Relaxed structures from a DFT study of Ti(NMe2)4 adsorbed on hydroxylated monoclinic ZrO2(-111), with 4.5 bridging OH per nm²

They can include metastable forms and reference structures, such as a clean host or a free molecule. Learned potentials proposed many of the starting structures, and made any amorphous part.

A slab (C8H36N4O78TiZr36), relaxed in r2SCAN+rVV10 with the first 45 atoms held:
163
Lattice="11.9703 0 0 -4.9808 11.1149 0 0 0 34" pbc="T T F"
H 0.136 2.003 5.001
H 6.455 5.707 5.001
H 0.808 9.414 5
H 7.439 2.711 5.131
H 1.79 6.416 5.131
H -3.862 10.115 5.135
O -0.314 2.757 5.399
O 6.005 6.461 5.4
O 0.357 10.167 5.4
O 7.946 3.331 5.665
O 2.297 7.037 5.664
O -3.355 10.739 5.665
O 10.665 0.424 6.316
O 5.014 4.129 6.315
O -0.636 7.834 6.316
O 4.149 0.677 6.63
O 8.146 0.699 6.563
Zr 9.684 2.355 6.648
O -1.501 4.382 6.631
O 2.496 4.404 6.561
Zr 4.033 6.059 6.648
O -3.155 8.109 6.562
O 4.819 8.087 6.63
Zr -1.617 9.764 6.647
Zr 3.741 2.632 7.046
Zr -1.91 6.337 7.046
Zr 4.411 10.042 7.046
Zr 6.226 0.108 7.101
Zr 0.575 3.813 7.1
Zr 6.894 7.518 7.101
O 1.75 2.014 7.175
O 8.07 5.719 7.178
O 2.42 9.424 7.178
Zr 0.501 0.4 7.405
Zr 6.821 4.106 7.405
Zr 1.17 7.811 7.405
O 5.89 2.14 7.743
O 0.24 5.845 7.743
O 6.559 9.55 7.743
O -0.659 2.231 8.026
O 5.661 5.936 8.027
O 0.011 9.641 8.027
O 8.57 3.07 8.241
O 2.919 6.775 8.241
O -2.731 10.48 8.24
O 3.803 3.003 8.984
O -1.851 6.718 8.97
O 4.46 10.405 9.011
O 1.029 3.877 9.298
O 7.335 7.625 9.309
O 6.694 0.187 9.352
O 0.251 0.311 9.546
O 6.554 4.008 9.541
O 0.919 7.736 9.543
Zr -0.089 5.731 9.84
Zr 5.574 2.03 9.856
Zr 6.186 9.459 9.873
O -1.397 4.175 10.044
O 4.256 0.469 10.057
Zr 6.046 6.04 10.147
O 4.904 7.867 10.052
Zr -0.278 2.322 10.164
Zr 8.622 3.547 10.245
Zr 0.407 9.747 10.189
Zr 2.96 7.241 10.283
Zr -2.665 10.982 10.263
O 9.734 1.719 10.392
O 4.102 5.428 10.443
O -1.58 9.167 10.405
Zr -2.875 7.575 10.523
Zr 2.771 3.859 10.559
Zr 8.462 0.135 10.657
O 8.11 5.58 10.82
O 1.791 1.869 10.893
O 2.481 9.254 10.914
O 7.315 1.987 11.129
O 1.632 5.684 11.054
O -4.011 9.414 11.127
O 4.535 2.901 11.436
O -1.084 6.716 11.391
O 5.273 10.312 11.527
O -0.258 2.704 12.179
O 6.143 6.574 12.164
O 0.44 10.114 12.215
O 8.982 3.684 12.372
O 3.213 7.276 12.5
O -2.361 11.08 12.49
O 2.447 3.765 12.648
O -3.221 7.438 12.609
O 8.08 0.038 12.749
Zr 1.489 1.782 13.046
Zr 7.866 5.474 12.99
Zr 2.174 9.145 13.056
O 6.546 3.911 13.18
Zr -3.578 9.432 13.203
Zr 7.732 2.104 13.31
Zr -1.113 7.013 13.342
Zr 4.554 3.331 13.372
O -0.024 5.157 13.402
Zr 1.989 5.691 13.363
O 0.306 0.133 13.495
O 0.904 7.549 13.593
Zr 5.256 10.716 13.592
Zr -1.373 3.586 13.73
O 5.791 1.565 13.785
O 9.808 1.568 13.78
Zr 5.039 7.198 13.753
O 4.116 5.319 13.938
O -1.679 9.005 13.891
Zr -0.612 11.068 13.853
O 4.034 9.072 14.032
O 3.286 1.841 14.106
O -2.351 5.545 14.146
O 6.58 8.847 14.17
O 0.419 2.785 14.713
O 6.812 6.185 14.68
O 1.202 10.084 14.71
O 8.588 3.218 14.992
H 0.998 3.492 15.074
H 7.263 6.812 15.281
H 8.13 3.979 15.369
O 1.834 5.181 15.365
H 0.927 9.657 15.525
H 2.526 7.432 15.677
H 1.004 5.418 15.789
O -1.184 10.884 15.79
H -2.984 9.382 15.921
N 5.485 10.717 15.961
H 3.379 10.951 16.042
H -0.169 1.254 16.056
H 3.584 0.628 16.166
N 4.606 7.334 16.15
H -2.297 7.788 16.202
H 9.282 1.322 16.266
H 3.206 8.938 16.288
H -4.389 10.816 16.29
C 3.246 7.853 16.385
C 9.266 0.253 16.497
C 11.651 0.272 16.51
H 3.859 5.4 16.492
H 5.627 5.523 16.529
Ti 5.936 8.793 16.499
C -2.994 8.536 16.605
C 4.702 6.019 16.809
N 7.665 7.972 16.813
H 8.233 5.988 17.261
H 2.905 7.562 17.382
H -2.558 8.906 17.545
H 9.195 0.136 17.584
H 11.571 0.382 17.598
C 7.766 6.857 17.746
H 4.66 6.141 17.899
H 6.79 6.559 18.122
N 5.622 9.081 18.396
H 3.507 9.214 18.439
H 8.393 7.128 18.605
H 7.67 9.329 18.85
C 4.363 9.197 19.108
C 6.699 9.321 19.34
H 4.333 10.12 19.703
H 4.228 8.361 19.811
H 6.567 10.293 19.837
H 6.715 8.56 20.134

A slab (C8H36N4O78TiZr36), relaxed in r2SCAN+rVV10 with the first 45 atoms held:
163
Lattice="11.9703 0 0 -4.9808 11.1149 0 0 0 34" pbc="T T F"
H 0.136 2.003 5.001
H 6.455 5.707 5.001
H 0.808 9.414 5
H 7.439 2.711 5.131
H 1.79 6.416 5.131
H -3.862 10.115 5.135
O -0.314 2.757 5.399
O 6.005 6.461 5.4
O 0.357 10.167 5.4
O 7.946 3.331 5.665
O 2.297 7.037 5.664
O -3.355 10.739 5.665
O 10.665 0.424 6.316
O 5.014 4.129 6.315
O -0.636 7.834 6.316
O 4.149 0.677 6.63
O 8.146 0.699 6.563
Zr 9.684 2.355 6.648
O -1.501 4.382 6.631
O 2.496 4.404 6.561
Zr 4.033 6.059 6.648
O -3.155 8.109 6.562
O 4.819 8.087 6.63
Zr -1.617 9.764 6.647
Zr 3.741 2.632 7.046
Zr -1.91 6.337 7.046
Zr 4.411 10.042 7.046
Zr 6.226 0.108 7.101
Zr 0.575 3.813 7.1
Zr 6.894 7.518 7.101
O 1.75 2.014 7.175
O 8.07 5.719 7.178
O 2.42 9.424 7.178
Zr 0.501 0.4 7.405
Zr 6.821 4.106 7.405
Zr 1.17 7.811 7.405
O 5.89 2.14 7.743
O 0.24 5.845 7.743
O 6.559 9.55 7.743
O -0.659 2.231 8.026
O 5.661 5.936 8.027
O 0.011 9.641 8.027
O 8.57 3.07 8.241
O 2.919 6.775 8.241
O -2.731 10.48 8.24
O 3.813 3.02 8.981
O -1.861 6.729 8.974
O 4.458 10.407 9.013
O 6.701 0.182 9.345
O 1.027 3.886 9.293
O 7.339 7.627 9.318
O 0.241 0.309 9.547
O 6.561 4.013 9.546
O 0.922 7.739 9.541
Zr -0.097 5.737 9.833
Zr 5.574 2.023 9.853
Zr 6.202 9.458 9.889
O 4.252 0.471 10.013
O -1.401 4.175 10.031
O 4.903 7.866 10.044
Zr 6.051 6.046 10.15
Zr -0.281 2.328 10.153
Zr 8.62 3.552 10.249
Zr 0.397 9.752 10.165
Zr 2.964 7.242 10.285
Zr -2.68 10.971 10.254
O 9.733 1.719 10.401
O -1.571 9.162 10.391
Zr 2.773 3.863 10.55
O 4.11 5.429 10.456
Zr -2.884 7.596 10.563
Zr 8.465 0.131 10.655
O 8.113 5.592 10.841
O 1.789 1.882 10.862
O 2.458 9.253 10.941
O 7.314 1.98 11.129
O 1.635 5.685 11.053
O -4.007 9.414 11.154
O 4.538 2.877 11.441
O -1.096 6.697 11.391
O 5.237 10.289 11.526
O -0.242 2.729 12.165
O 6.157 6.607 12.17
O 0.435 10.203 12.194
O 8.996 3.687 12.372
O -2.328 11.089 12.388
O 3.239 7.28 12.496
O 2.462 3.757 12.645
O -3.205 7.469 12.677
O 8.072 0.042 12.776
Zr 1.504 1.784 12.997
Zr 7.879 5.489 13.003
O 6.554 3.906 13.145
Zr 2.17 9.157 13.059
O 0.275 0.152 13.348
Zr 7.733 2.11 13.304
Zr -1.087 6.98 13.338
Zr -3.506 9.499 13.344
Zr 4.578 3.322 13.372
O 0.006 5.141 13.418
Zr 2.013 5.689 13.352
O 0.933 7.556 13.549
Zr 5.265 10.723 13.585
Zr -1.361 3.575 13.724
O 9.816 1.57 13.779
Zr 5.043 7.192 13.753
O -1.489 8.972 13.767
Zr -0.679 11.006 13.764
O 5.821 1.55 13.88
O 4.129 5.315 13.926
O 4.028 9.077 14.028
O 3.325 1.815 14.075
O -2.336 5.51 14.149
O 6.616 8.875 14.275
O 0.45 2.739 14.701
O 6.791 6.156 14.677
O 1.056 10.073 14.774
O 8.574 3.2 14.999
O -2.513 10.68 15.022
H 1.023 3.452 15.057
H 1.527 10.831 15.14
H 2.092 0.38 15.372
H 8.116 3.962 15.375
O 1.859 5.176 15.354
H 7.192 6.726 15.375
H 2.514 7.471 15.655
H 1.025 5.402 15.774
H -2.838 8.843 15.858
H -0.001 1.106 15.992
N 5.478 10.715 15.958
H 3.39 10.948 16.102
H -2.478 7.12 16.157
N 4.591 7.343 16.158
H 9.287 1.332 16.275
H 3.197 8.956 16.296
C 3.231 7.872 16.376
C 11.668 0.201 16.528
C 9.286 0.266 16.522
H 3.82 5.411 16.451
H 5.588 5.517 16.55
Ti 5.958 8.767 16.476
H -4.435 10.614 16.462
C -2.969 8.023 16.555
C 4.657 6.018 16.802
N 7.61 7.758 16.854
H 2.873 7.571 17.364
H 7.88 5.768 17.512
H -2.418 8.31 17.465
H 9.24 0.157 17.611
H 11.525 0.44 17.587
H 4.579 6.126 17.891
C 7.567 6.746 17.906
H 6.573 6.645 18.33
N 5.664 9.095 18.373
H 3.55 9.167 18.458
H 8.261 7.003 18.716
H 7.72 9.352 18.773
C 4.419 9.191 19.109
C 6.758 9.384 19.281
H 4.371 10.127 19.686
H 6.644 10.385 19.725
H 4.323 8.368 19.834
H 6.783 8.669 20.117

A slab (C8H36N4O78TiZr36), relaxed in r2SCAN+rVV10 with the first 45 atoms held:
163
Lattice="11.9703 0 0 -4.9808 11.1149 0 0 0 34" pbc="T T F"
H 0.136 2.003 5.001
H 6.455 5.707 5.001
H 0.808 9.414 5
H 7.439 2.711 5.131
H 1.79 6.416 5.131
H -3.862 10.115 5.135
O -0.314 2.757 5.399
O 6.005 6.461 5.4
O 0.357 10.167 5.4
O 7.946 3.331 5.665
O 2.297 7.037 5.664
O -3.355 10.739 5.665
O 10.665 0.424 6.316
O 5.014 4.129 6.315
O -0.636 7.834 6.316
O 4.149 0.677 6.63
O 8.146 0.699 6.563
Zr 9.684 2.355 6.648
O -1.501 4.382 6.631
O 2.496 4.404 6.561
Zr 4.033 6.059 6.648
O -3.155 8.109 6.562
O 4.819 8.087 6.63
Zr -1.617 9.764 6.647
Zr 3.741 2.632 7.046
Zr -1.91 6.337 7.046
Zr 4.411 10.042 7.046
Zr 6.226 0.108 7.101
Zr 0.575 3.813 7.1
Zr 6.894 7.518 7.101
O 1.75 2.014 7.175
O 8.07 5.719 7.178
O 2.42 9.424 7.178
Zr 0.501 0.4 7.405
Zr 6.821 4.106 7.405
Zr 1.17 7.811 7.405
O 5.89 2.14 7.743
O 0.24 5.845 7.743
O 6.559 9.55 7.743
O -0.659 2.231 8.026
O 5.661 5.936 8.027
O 0.011 9.641 8.027
O 8.57 3.07 8.241
O 2.919 6.775 8.241
O -2.731 10.48 8.24
O 3.802 3.033 8.971
O -1.859 6.704 8.99
O 4.471 10.424 8.994
O 6.689 0.189 9.308
O 1.019 3.905 9.312
O 7.357 7.598 9.328
O 0.238 0.313 9.547
O 6.568 4.02 9.549
O 0.917 7.731 9.544
Zr 5.563 2.027 9.835
Zr -0.092 5.739 9.841
Zr 6.226 9.448 9.863
O 4.245 0.464 9.993
O 4.917 7.879 10.01
O -1.403 4.165 10.069
Zr -0.281 2.339 10.184
Zr 6.041 6.04 10.17
Zr 0.39 9.752 10.16
Zr -2.678 10.964 10.248
Zr 8.621 3.53 10.288
Zr 2.972 7.273 10.26
O 9.743 1.721 10.421
O 4.095 5.441 10.419
O -1.562 9.133 10.402
Zr 8.432 0.155 10.586
Zr 2.771 3.878 10.553
Zr -2.875 7.571 10.588
O 1.788 1.882 10.841
O 8.118 5.55 10.907
O 2.459 9.301 10.891
O 7.291 1.979 11.097
O 1.65 5.71 11.102
O -3.997 9.405 11.114
O 4.504 2.878 11.397
O -1.095 6.618 11.43
O 5.227 10.312 11.478
O -0.245 2.746 12.234
O 6.103 6.561 12.184
O 0.443 10.243 12.169
O 3.349 7.362 12.389
O -2.306 11.06 12.381
O 8.986 3.558 12.515
O 8.175 0.111 12.706
O 2.443 3.763 12.658
O -3.213 7.462 12.688
Zr 1.556 1.757 12.974
Zr 7.84 5.458 13.015
Zr 2.175 9.211 13.031
O 6.531 3.902 13.152
O 0.251 0.174 13.258
Zr 4.553 3.269 13.327
Zr 2.139 5.803 13.317
O 0.949 7.593 13.261
Zr -3.536 9.495 13.316
Zr 7.687 2.068 13.356
Zr -1.047 6.979 13.365
Zr 5.264 10.713 13.445
O 5.761 1.506 13.716
O 4.178 5.233 13.797
Zr 4.974 7.261 13.763
O -1.462 8.92 13.796
Zr -0.66 10.955 13.789
Zr -1.236 3.601 13.901
O 0.209 5.206 13.864
O 6.501 8.912 13.869
O -2.314 5.452 14.026
O 3.315 1.769 14.116
O 4.003 9.182 14.082
O 9.686 1.565 14.325
O 0.555 2.53 14.673
O 1.123 10.077 14.672
O 6.713 6.246 14.767
O 3.013 6.871 15.03
O -2.636 10.559 15.022
H 1.725 10.73 15.192
H 1.08 3.039 15.295
O 7.915 3.089 15.253
H 7.225 6.896 15.262
H 1.931 0.235 15.388
H 2.559 7.625 15.425
H 7.234 3.718 15.507
H 6.75 11.016 15.747
H 5.078 10.324 15.79
N -1.494 3.727 16.23
H 8.954 5.213 16.206
H 6.007 2.041 16.338
N 7.469 0.507 16.371
C 5.899 10.738 16.385
Ti 9.084 1.957 16.514
H -1.386 5.837 16.454
H 5.356 0.419 16.606
C -2.066 5.001 16.683
C 6.208 1.088 16.827
H 0.443 4.374 16.823
H 3.508 9.801 16.771
H 0.17 2.611 16.928
H 6.229 9.893 17.005
C -0.292 3.583 17.055
H 1.785 9.767 17.119
N 10.418 0.731 17.19
C 2.685 10.397 17.162
H 7.428 4.43 17.4
H -2.203 4.987 17.771
H 6.192 1.249 17.913
H -0.539 3.698 18.119
H 0.308 0.819 18.189
N 8.365 2.686 18.157
H 2.881 10.603 18.222
C 7.49 3.833 18.307
C 11.2 0.804 18.407
H 6.473 3.512 18.573
H 10.965 1.697 18.981
H 6.035 11.038 19.041
H 7.838 4.497 19.111
H 8.9 1.007 19.323
C 8.376 1.954 19.412
H 7.353 1.738 19.752
H 8.856 2.546 20.206

A slab (C8H36N4O78TiZr36), relaxed in r2SCAN+rVV10 with the first 45 atoms held:
163
Lattice="11.9703 0 0 -4.9808 11.1149 0 0 0 34" pbc="T T F"
H 0.136 2.003 5.001
H 6.455 5.707 5.001
H 0.808 9.414 5
H 7.439 2.711 5.131
H 1.79 6.416 5.131
H -3.862 10.115 5.135
O -0.314 2.757 5.399
O 6.005 6.461 5.4
O 0.357 10.167 5.4
O 7.946 3.331 5.665
O 2.297 7.037 5.664
O -3.355 10.739 5.665
O 10.665 0.424 6.316
O 5.014 4.129 6.315
O -0.636 7.834 6.316
O 4.149 0.677 6.63
O 8.146 0.699 6.563
Zr 9.684 2.355 6.648
O -1.501 4.382 6.631
O 2.496 4.404 6.561
Zr 4.033 6.059 6.648
O -3.155 8.109 6.562
O 4.819 8.087 6.63
Zr -1.617 9.764 6.647
Zr 3.741 2.632 7.046
Zr -1.91 6.337 7.046
Zr 4.411 10.042 7.046
Zr 6.226 0.108 7.101
Zr 0.575 3.813 7.1
Zr 6.894 7.518 7.101
O 1.75 2.014 7.175
O 8.07 5.719 7.178
O 2.42 9.424 7.178
Zr 0.501 0.4 7.405
Zr 6.821 4.106 7.405
Zr 1.17 7.811 7.405
O 5.89 2.14 7.743
O 0.24 5.845 7.743
O 6.559 9.55 7.743
O -0.659 2.231 8.026
O 5.661 5.936 8.027
O 0.011 9.641 8.027
O 8.57 3.07 8.241
O 2.919 6.775 8.241
O -2.731 10.48 8.24
O 3.795 3.017 8.976
O -1.863 6.697 8.998
O 4.474 10.427 8.988
O 6.681 0.183 9.304
O 1.022 3.91 9.311
O 7.36 7.592 9.333
O 0.24 0.31 9.546
O 6.57 4.028 9.542
O 0.91 7.722 9.544
Zr 5.562 2.029 9.838
Zr -0.097 5.735 9.847
Zr 6.231 9.443 9.856
O 4.25 0.465 10.033
O 4.923 7.879 10.024
O -1.408 4.164 10.058
Zr -0.274 2.34 10.168
Zr 6.042 6.038 10.175
Zr 0.388 9.74 10.162
Zr -2.68 10.959 10.25
Zr 8.616 3.537 10.293
Zr 2.971 7.269 10.254
O 9.752 1.726 10.444
O 4.085 5.451 10.398
O -1.571 9.124 10.399
Zr 8.424 0.162 10.57
Zr 2.776 3.881 10.563
Zr -2.875 7.553 10.607
O 1.797 1.879 10.844
O 8.099 5.545 10.933
O 2.46 9.29 10.873
O 7.294 1.987 11.071
O 1.648 5.71 11.116
O -3.997 9.396 11.12
O 4.563 2.97 11.399
O -1.101 6.595 11.456
O 5.218 10.308 11.453
O -0.193 2.828 12.195
O 6.078 6.489 12.211
O 0.429 10.15 12.178
O 3.337 7.372 12.392
O -2.305 11.072 12.384
O 8.931 3.608 12.53
O 8.117 0.052 12.67
O 2.459 3.757 12.659
O -3.225 7.437 12.715
Zr 1.555 1.774 12.993
Zr 2.186 9.191 13.012
Zr 7.822 5.446 13.073
O 0.255 0.18 13.226
Zr 4.57 3.253 13.349
Zr 2.137 5.796 13.319
O 0.943 7.588 13.307
Zr -3.555 9.49 13.316
Zr 7.706 1.997 13.39
Zr -1.057 6.963 13.398
Zr 5.257 10.725 13.396
O 5.673 1.419 13.506
O 6.589 3.844 13.515
Zr -0.689 10.957 13.746
Zr -1.229 3.559 13.826
O 4.164 5.239 13.806
Zr 4.966 7.268 13.788
O -1.478 8.916 13.786
O 9.804 1.604 13.944
O 0.213 5.202 13.885
O 6.497 8.929 13.877
O -2.327 5.426 14.123
O 3.999 9.199 14.099
O 3.301 1.787 14.157
O 0.531 2.532 14.675
O 1.101 10.074 14.747
O 6.7 6.337 14.791
O 3.031 6.906 15.037
O -2.684 10.542 15.025
H 1.662 10.769 15.135
H 7.2 7.038 15.223
H 1.826 0.192 15.376
O 7.552 1.631 15.407
H 1.011 2.971 15.407
H 2.599 7.702 15.368
H 0.018 7.882 15.721
H 6.677 1.803 15.765
H -1.444 6.832 15.908
H 8.332 3.897 16.138
H 11.184 1.569 16.342
N -1.542 3.543 16.3
H 3.544 3.65 16.271
C -0.606 7.313 16.428
H 9.423 1.69 16.468
H 2.779 5.211 16.568
H 9.272 5.303 16.623
C 9.188 4.221 16.737
H 2.526 1.638 16.83
C 10.368 2.142 16.777
C 2.904 4.207 16.971
N 1.631 3.516 17.132
N 0.156 6.321 17.142
H -1.05 8.058 17.103
Ti -0.049 4.457 17.331
H 1.939 7.421 17.456
H 0.942 1.574 17.618
C 1.871 2.142 17.552
H 8.971 3.986 17.786
H 10.421 2.102 17.875
H 3.449 4.267 17.925
C 1.154 6.903 18.02
H 2.369 2.107 18.531
H 1.637 6.128 18.622
H 0.694 7.624 18.71
N -0.611 4.315 19.158
H -1.46 6.237 19.219
H 0.126 2.372 19.508
C -1.278 5.384 19.873
C -0.386 3.182 20.028
H -2.248 5.047 20.267
H 10.636 2.783 20.418
H -0.683 5.727 20.732
H 0.229 3.463 20.895

A slab (H12O78Zr36), relaxed in r2SCAN+rVV10 with the first 45 atoms held:
126
Lattice="11.9703 0 0 -4.9808 11.1149 0 0 0 27" pbc="T T F"
H 0.136 2.003 5.001
H 6.455 5.707 5.001
H 0.808 9.414 5
H 7.439 2.711 5.131
H 1.79 6.416 5.131
H -3.862 10.115 5.135
O -0.314 2.757 5.399
O 6.005 6.461 5.4
O 0.357 10.167 5.4
O 7.946 3.331 5.665
O 2.297 7.037 5.664
O -3.355 10.739 5.665
O 10.665 0.424 6.316
O 5.014 4.129 6.315
O -0.636 7.834 6.316
O 4.149 0.677 6.63
O 8.146 0.699 6.563
Zr 9.684 2.355 6.648
O -1.501 4.382 6.631
O 2.496 4.404 6.561
Zr 4.033 6.059 6.648
O -3.155 8.109 6.562
O 4.819 8.087 6.63
Zr -1.617 9.764 6.647
Zr 3.741 2.632 7.046
Zr -1.91 6.337 7.046
Zr 4.411 10.042 7.046
Zr 6.226 0.108 7.101
Zr 0.575 3.813 7.1
Zr 6.894 7.518 7.101
O 1.75 2.014 7.175
O 8.07 5.719 7.178
O 2.42 9.424 7.178
Zr 0.501 0.4 7.405
Zr 6.821 4.106 7.405
Zr 1.17 7.811 7.405
O 5.89 2.14 7.743
O 0.24 5.845 7.743
O 6.559 9.55 7.743
O -0.659 2.231 8.026
O 5.661 5.936 8.027
O 0.011 9.641 8.027
O 8.57 3.07 8.241
O 2.919 6.775 8.241
O -2.731 10.48 8.24
O 3.794 3.003 8.992
O -1.851 6.709 8.974
O 4.463 10.405 9.001
O 6.683 0.19 9.342
O 1.028 3.876 9.307
O 7.342 7.612 9.3
O 0.251 0.317 9.545
O 6.555 4.007 9.536
O 0.913 7.733 9.544
Zr -0.083 5.729 9.847
Zr 6.205 9.443 9.839
Zr 5.558 2.039 9.862
O 4.256 0.47 10.065
O -1.396 4.167 10.055
Zr 6.044 6.027 10.124
O 4.911 7.872 10.052
Zr -0.278 2.327 10.178
Zr 0.402 9.741 10.203
Zr 8.624 3.539 10.252
Zr 2.952 7.243 10.283
Zr -2.665 10.989 10.265
O 9.732 1.713 10.393
O 4.101 5.434 10.431
O -1.577 9.161 10.419
Zr -2.866 7.564 10.53
Zr 8.426 0.146 10.617
Zr 2.767 3.869 10.586
O 8.106 5.562 10.839
O 1.787 1.875 10.914
O 2.477 9.257 10.901
O 7.304 1.991 11.127
O 1.636 5.69 11.055
O -4.002 9.417 11.093
O -1.089 6.683 11.41
O 4.544 2.928 11.452
O 5.26 10.326 11.48
O 6.134 6.548 12.133
O -0.263 2.703 12.208
O 0.44 10.114 12.226
O 8.986 3.655 12.391
O 3.243 7.304 12.493
O -2.351 11.084 12.491
O -3.22 7.428 12.602
O 8.093 0.022 12.704
O 2.45 3.789 12.685
Zr 7.869 5.458 12.999
Zr 1.492 1.781 13.079
Zr 2.174 9.151 13.071
O 6.567 3.913 13.242
Zr -3.563 9.449 13.176
Zr 7.75 2.078 13.332
Zr 4.562 3.344 13.399
Zr 2.007 5.721 13.433
Zr -1.121 7.003 13.369
Zr 5.258 10.652 13.438
O 0.307 0.14 13.53
O -0.013 5.149 13.531
O 0.892 7.559 13.502
Zr 5.078 7.239 13.659
O 9.816 1.491 13.812
O 5.798 1.565 13.782
Zr -1.372 3.553 13.781
O 6.525 8.854 13.795
O 4.167 5.35 13.943
Zr -0.606 11.067 13.894
O -1.715 8.969 13.957
O 3.293 1.846 14.119
O 4.023 9.076 14.131
O -2.383 5.523 14.151
O 6.746 6.272 14.721
O 1.199 10.082 14.692
O 0.404 2.721 14.763
O 8.634 3.162 15.008
H 0.954 3.382 15.212
H 7.278 6.882 15.241
H 8.184 3.91 15.416
O 1.966 5.508 15.436
H 1.099 9.826 15.612
O -1.137 10.892 15.817
H 1.167 5.714 15.926
H 3.549 0.596 16.225

The free adsorbate (C8H24N4Ti), relaxed in r2SCAN+rVV10:
37
C8H24N4Ti
Ti 0 0.004 0.005
C -2.753 -0.524 -0.672
N -1.432 -1.109 -0.602
C -1.401 -2.464 -1.095
H -3.141 -0.516 -1.702
H -3.476 -1.08 -0.056
H -2.738 0.51 -0.314
H -2.068 -3.119 -0.515
H -0.39 -2.868 -1.035
H -1.728 -2.52 -2.145
C 2.605 -0.471 -1.48
N 1.66 -0.83 -0.452
C 2.118 -1.938 0.357
H 2.234 0.372 -2.064
H 3.579 -0.185 -1.054
H 2.79 -1.31 -2.169
H 1.392 -2.172 1.14
H 3.079 -1.716 0.846
H 2.264 -2.847 -0.246
C -0.381 1.767 -2.255
N -0.098 1.72 -0.837
C -0.007 3.034 -0.25
H -0.47 0.757 -2.665
H 0.416 2.285 -2.81
H -1.322 2.299 -2.465
H 0.196 2.962 0.819
H 0.796 3.628 -0.712
H -0.942 3.602 -0.379
C 1.022 0.734 2.597
N -0.135 0.216 1.901
C -1.206 -0.14 2.799
H 1.825 0.97 1.891
H 0.785 1.655 3.15
H 1.42 0.01 3.324
H -2.056 -0.535 2.241
H -0.89 -0.907 3.523
H -1.55 0.728 3.38
